Relaxed structures: Hg0.6875Mg0.3125S/ZnS0.1875Se0.8125 on GaAs(001)

Each layer is strained to the substrate's lattice, and an alloy is one quasirandom cell.

A superlattice of the two layers (Hg18Mg6S29Se19Zn24), relaxed in r2SCAN:
96
Lattice="7.9917 0 0 0 7.9917 0 0 0 34.8119" pbc="T T T"
Hg 0.04 3.927 0.68
Hg 3.977 3.983 0.683
Mg 3.991 0.016 0.845
Hg 7.99 0.047 0.761
S 6.011 3.965 2.241
S 2.046 0.014 2.282
S 5.943 0.024 2.267
S 1.998 3.969 2.297
Hg 1.997 5.983 3.844
Hg 6.002 5.969 3.79
Hg 2.011 1.994 3.899
Hg 5.978 2.018 3.871
S 7.982 2.003 5.431
S 4.019 5.898 5.408
S 7.975 5.997 5.386
S 4.006 2.041 5.482
Mg 4.013 3.996 6.922
Hg 4.03 7.933 6.91
Hg 7.964 4.018 7.01
Hg 7.975 7.982 6.979
S 2.096 4.07 8.415
S 5.883 4.001 8.487
S 2.02 7.899 8.482
S 5.984 7.989 8.557
Hg 2.065 2.005 9.915
Mg 5.977 2.017 9.894
Mg 2.02 5.962 9.938
Mg 5.962 5.979 9.913
S 7.935 2.015 11.323
S 7.981 5.966 11.257
S 4.105 1.929 11.44
S 3.997 6.081 11.353
Hg 4.04 4.034 12.863
Hg 7.968 4.011 12.895
Mg 3.994 7.973 12.888
Hg 7.962 7.966 12.853
S 2.044 7.977 14.333
S 2.01 4.005 14.41
S 5.918 7.968 14.37
S 5.998 4.018 14.493
Hg 1.995 1.974 15.925
Hg 5.978 1.951 15.976
Hg 2.013 6.009 15.96
Hg 5.97 6.043 16.042
S 0.011 1.978 17.526
S 3.967 1.978 17.551
S 0.021 6.017 17.554
S 3.963 6.012 17.606
Zn 7.979 3.99 18.742
Zn 0.061 0.011 18.804
Zn 3.916 0.024 18.84
Zn 3.978 3.97 18.791
Se 6.001 0.018 20.148
S 1.975 0.021 20.165
Se 1.968 3.981 20.163
Se 5.999 3.978 20.171
Zn 1.93 1.94 21.524
Zn 5.997 6.013 21.53
Zn 1.984 6.059 21.462
Zn 6.066 1.977 21.592
S 0.023 1.971 22.902
Se 3.975 1.981 22.885
Se 0.017 6.009 22.902
Se 3.969 6.02 22.89
Zn 0.015 3.925 24.205
Zn 3.925 0.011 24.319
Zn 0.058 0.053 24.27
Zn 3.983 3.996 24.254
S 1.98 0.017 25.631
Se 6.002 0.015 25.625
Se 1.985 3.995 25.637
Se 6.008 3.994 25.628
Zn 1.99 1.944 26.972
Zn 6 1.995 27.039
Zn 6.008 6.012 27.025
Zn 1.985 6.068 26.96
Se 0.023 1.997 28.416
Se 3.973 1.983 28.397
Se 0.024 6.023 28.411
Se 3.975 6.016 28.394
Zn 0.069 0.013 29.837
Zn 3.934 0.011 29.833
Zn 0.023 4.016 29.797
Zn 3.976 3.993 29.776
S 2.001 0.011 31.168
Se 5.999 0.016 31.16
Se 2.007 3.99 31.212
Se 5.989 3.993 31.178
Zn 2.023 6.075 32.503
Zn 1.966 1.919 32.55
Zn 6.056 1.993 32.597
Zn 5.97 6.011 32.551
Se 3.997 1.884 33.93
S 0.026 1.965 33.854
Se 0.014 6.013 33.884
Se 3.985 6.108 33.955
